Relaxed crystal structures

Rb2Co3S4 (Ibam), relaxed in r2SCAN:
{"group": "Ibam", "cell": {"a": 5.568, "b": 11.051, "c": 13.333}, "sites": [["Rb", "8j", 0.234, 0.3786, 0], ["Co", "4a", 0, 0, 0.25], ["Co", "8g", 0, 0.2656, 0.25], ["S", "16k", 0.2242, 0.1313, 0.1557]]}

CaCoOS (P63mc), relaxed in r2SCAN:
{"group": "P6_3mc", "cell": {"a": 3.744, "c": 10.955}, "sites": [["Ca", "2b", "1/3", "2/3", 0.768], ["Co", "2a", 0, 0, 0.0022], ["S", "2b", "1/3", "2/3", 0.0755], ["O", "2a", 0, 0, 0.3323]]}

BaCoOS (Cmcm), relaxed in r2SCAN:
{"group": "Cmcm", "cell": {"a": 3.961, "b": 12.71, "c": 6.089}, "sites": [["Ba", "4c", 0, 0.386, 0.25], ["Co", "4c", 0, 0.0939, 0.25], ["S", "4c", 0, 0.6874, 0.25], ["O", "4a", 0, 0, 0]]}

ZnCoS2 (I-42d), relaxed in r2SCAN:
{"group": "I-42d", "cell": {"a": 5.331, "c": 10.606}, "sites": [["Zn", "4a", 0, 0, 0], ["Co", "4b", 0, 0, 0.5], ["S", "8d", 0.2592, 0.25, 0.125]]}

CuCoSCl (I212121), relaxed in r2SCAN:
{"group": "I2_12_12_1", "cell": {"a": 5.372, "b": 5.367, "c": 10.643}, "sites": [["Co", "4c", 0, 0.25, 0.1325], ["Cu", "4c", 0, 0.25, 0.6593], ["S", "4a", 0.2341, 0, 0.25], ["Cl", "4b", 0.25, 0.4925, 0]]}

CoGaS2Cl (C222), relaxed in r2SCAN:
{"group": "C222", "cell": {"a": 15.966, "b": 5.155, "c": 5.225}, "sites": [["Ga", "2b", 0, 0.5, 0], ["Ga", "2d", 0, 0, 0.5], ["Co", "4e", 0.1639, 0, 0], ["S", "8l", 0.0864, 0.2602, 0.2606], ["Cl", "4k", 0.25, 0.25, 0.7577]]}

Co2Ga2S5 (C2), relaxed in r2SCAN:
{"group": "C2", "cell": {"a": 11.774, "b": 5.259, "c": 8.338, "beta": 135.46}, "sites": [["Co", "4c", 0.298, 0.5, 0.4008], ["Ga", "4c", 0.1016, 0.5203, 0.8074], ["S", "4c", 0.193, 0.253, 0.0955], ["S", "4c", 0.1033, 0.7563, 0.3015], ["S", "2b", 0, 0.2562, 0.5]]}

Co2GaS3Cl (Cm), relaxed in r2SCAN:
{"group": "Cm", "cell": {"a": 7.395, "b": 7.546, "c": 6.393, "beta": 125.14}, "sites": [["Ga", "2a", 0.985, 0, 0.99], ["Co", "4b", 0.5296, 0.2602, 0.5247], ["Cl", "2a", 0.3882, 0, 0.2677], ["S", "2a", 0.8945, 0, 0.2696], ["S", "4b", 0.9013, 0.2544, 0.77]]}

Co2Ga2Se2S3 (C2), relaxed in r2SCAN:
{"group": "C2", "cell": {"a": 12.096, "b": 5.342, "c": 8.475, "beta": 135.68}, "sites": [["Co", "4c", 0.3018, 0.5, 0.3945], ["Ga", "4c", 0.1036, 0.5124, 0.8085], ["S", "4c", 0.198, 0.2499, 0.0972], ["Se", "4c", 0.1001, 0.7644, 0.2904], ["S", "2b", 0, 0.2552, 0.5]]}

Co2Al2Se2S3 (C2), relaxed in r2SCAN:
{"group": "C2", "cell": {"a": 12.119, "b": 5.353, "c": 8.483, "beta": 135.9}, "sites": [["Co", "4c", 0.3018, 0.5, 0.3955], ["Al", "4c", 0.1049, 0.5099, 0.8082], ["S", "4c", 0.2006, 0.2521, 0.0952], ["Se", "4c", 0.0975, 0.7595, 0.2893], ["S", "2b", 0, 0.2616, 0.5]]}

Li2Co2GeS5 (C2), relaxed in PBEsol:
{"group": "C2", "cell": {"a": 11.894, "b": 5.318, "c": 8.455, "beta": 137.15}, "sites": [["Co", "4c", 0.2986, 0.5, 0.4043], ["Li", "4c", 0.0904, 0.4846, 0.7854], ["Ge", "2a", 0, 0.0089, 0], ["S", "4c", 0.2031, 0.2521, 0.1171], ["S", "4c", 0.1185, 0.7628, 0.3158], ["S", "2b", 0, 0.1858, 0.5]]}

ZnCoSeS (I212121), relaxed in r2SCAN:
{"group": "I2_12_12_1", "cell": {"a": 5.475, "b": 5.463, "c": 10.889}, "sites": [["Co", "4c", 0, 0.25, 0.1335], ["Zn", "4c", 0, 0.25, 0.6316], ["S", "4a", 0.2422, 0, 0.25], ["Se", "4b", 0.25, 0.4901, 0]]}

Co2Ga2Se2S3 (C2), relaxed in r2SCAN:
{"group": "C2", "cell": {"a": 11.95, "b": 5.343, "c": 8.532, "beta": 135.31}, "sites": [["Co", "4c", 0.3004, 0.5, 0.4071], ["Ga", "4c", 0.0952, 0.5109, 0.7981], ["Se", "4c", 0.1849, 0.2364, 0.0938], ["S", "4c", 0.1064, 0.7476, 0.31], ["S", "2b", 0, 0.2481, 0.5]]}

Co2Ga2Se2S3 (P-3m1), relaxed in r2SCAN:
{"group": "P-3m1", "cell": {"a": 3.716, "c": 15.408}, "sites": [["S", "1a", 0, 0, 0], ["Co", "2d", "1/3", "2/3", 0.0912], ["S", "2d", "1/3", "2/3", 0.8353], ["Ga", "2d", "1/3", "2/3", 0.6926], ["Se", "2d", "1/3", "2/3", 0.3824]]}
